Relaxed structures: SnS on MoSi2N4

In the stack, the two sheets are strained by up to about 3% to share a cell.

The stack (Mo9N36S8Si18Sn8), relaxed in r2SCAN+rVV10:
79
Lattice="8.8615 0 0 -4.6064 7.5702 0 0 0 27.3222" pbc="T T F"
N 1.445 0.848 7.025
N 4.399 0.848 7.025
N 7.352 0.848 7.025
N -0.091 3.372 7.025
N 2.863 3.372 7.025
N 5.817 3.372 7.025
N -1.626 5.895 7.025
N 1.328 5.895 7.025
N 4.281 5.895 7.025
Si -0.041 1.684 7.505
Si 2.912 1.684 7.505
Si 5.866 1.684 7.505
Si -1.577 4.207 7.505
Si 1.377 4.207 7.505
Si 4.331 4.207 7.505
Si -3.112 6.731 7.505
Si -0.159 6.731 7.505
Si 2.795 6.731 7.505
N -0.031 1.678 9.243
N 2.923 1.678 9.243
N 5.877 1.677 9.243
N -1.566 4.201 9.243
N 1.388 4.201 9.243
N 4.341 4.201 9.243
N -3.102 6.725 9.242
N -0.147 6.725 9.243
N 2.806 6.725 9.243
Mo -1.523 2.516 10.48
Mo 1.431 2.516 10.48
Mo 4.385 2.517 10.48
Mo -3.059 5.04 10.478
Mo -0.104 5.04 10.479
Mo 2.849 5.04 10.479
Mo -4.595 7.564 10.48
Mo -1.64 7.563 10.479
Mo 1.313 7.564 10.481
N -0.031 1.678 11.718
N 2.925 1.676 11.714
N 5.877 1.677 11.718
N -1.565 4.201 11.713
N 1.388 4.201 11.715
N 4.342 4.203 11.715
N -3.103 6.725 11.714
N -0.148 6.725 11.717
N 2.806 6.724 11.717
Si -1.577 4.206 13.449
Si -0.04 1.684 13.457
Si 2.915 1.68 13.452
Si 5.867 1.685 13.458
Si 1.377 4.207 13.453
Si 4.332 4.209 13.453
Si -3.115 6.732 13.451
Si -0.158 6.73 13.456
Si 2.793 6.73 13.456
N 1.447 0.849 13.928
N 4.4 0.847 13.937
N 7.353 0.848 13.936
N -0.09 3.373 13.934
N 2.866 3.368 13.924
N 5.818 3.375 13.928
N -1.631 5.894 13.923
N 1.327 5.893 13.934
N 4.28 5.896 13.937
Sn 5.708 1.885 17.351
Sn 2.335 3.791 17.361
Sn -1.018 5.678 17.362
Sn -4.397 7.568 17.352
S 3.154 1.293 17.774
S -0.216 3.175 17.786
S 5.287 5.072 17.775
S 1.918 6.967 17.782
S 0.41 0.343 19.901
S 5.902 2.237 19.899
S 2.536 4.13 19.909
S -0.831 6.023 19.91
Sn 2.957 0.939 20.336
Sn -0.409 2.831 20.338
Sn 5.087 4.724 20.335
Sn 1.719 6.617 20.338
